Relaxed surfaces of CuTeBaRaScO3 (P4/nmm)

Miller indices refer to the conventional cell with roughly a = 4.2 Å, c = 17.0 Å. A slab's termination, or an adsorbate's site, needn't be the most stable one. Unless it was free, the lattice is the bulk crystal's, which may come from another functional.

A (001) slab (2 Ba, 2 Cu, 6 O, 2 Ra, 2 Sc and 2 Te atoms), relaxed in r2SCAN+rVV10:
16
Lattice="4.235 0 0 0 4.235 0 0 0 30.4754" pbc="T T F"
O 1.059 1.059 7.985
Ra 3.176 3.176 8.128
Sc 1.059 1.059 9.915
O 3.176 1.059 10.21
O 1.059 3.176 10.21
Ba 3.176 3.176 11.923
Te 1.059 1.059 13.673
Cu 3.176 1.059 15.238
Cu 1.059 3.176 15.238
Te 3.176 3.176 16.803
Ba 1.059 1.059 18.552
O 3.176 1.059 20.266
O 1.059 3.176 20.266
Sc 3.176 3.176 20.561
Ra 1.059 1.059 22.347
O 3.176 3.176 22.491

A (001) slab (4 Ba, 4 Cu, 12 O, 4 Ra, 4 Sc and 4 Te atoms), relaxed in r2SCAN+rVV10 with the first 18 atoms held:
32
Lattice="4.235 0 0 0 4.235 0 0 0 47.6264" pbc="T T F"
Cu 3.176 1.059 15.238
Cu 1.059 3.176 15.238
Te 3.176 3.176 16.797
Ba 1.059 1.059 18.552
O 3.176 1.059 20.251
O 1.059 3.176 20.251
Sc 3.176 3.176 20.55
Ra 1.059 1.059 22.346
O 3.176 3.176 22.515
O 1.059 1.059 25.111
Ra 3.176 3.176 25.281
Sc 1.059 1.059 27.076
O 3.176 1.059 27.375
O 1.059 3.176 27.375
Ba 3.176 3.176 29.075
Te 1.059 1.059 30.829
Cu 3.176 1.059 32.389
Cu 1.059 3.176 32.389
O 1.059 1.059 7.985
Ra 3.176 3.176 8.128
Sc 1.059 1.059 9.915
O 3.176 1.059 10.21
O 1.059 3.176 10.21
Ba 3.176 3.176 11.923
Te 1.059 1.059 13.673
Te 3.176 3.176 33.954
Ba 1.059 1.059 35.704
O 3.176 1.059 37.417
O 1.059 3.176 37.417
Sc 3.176 3.176 37.712
Ra 1.059 1.059 39.498
O 3.176 3.176 39.642
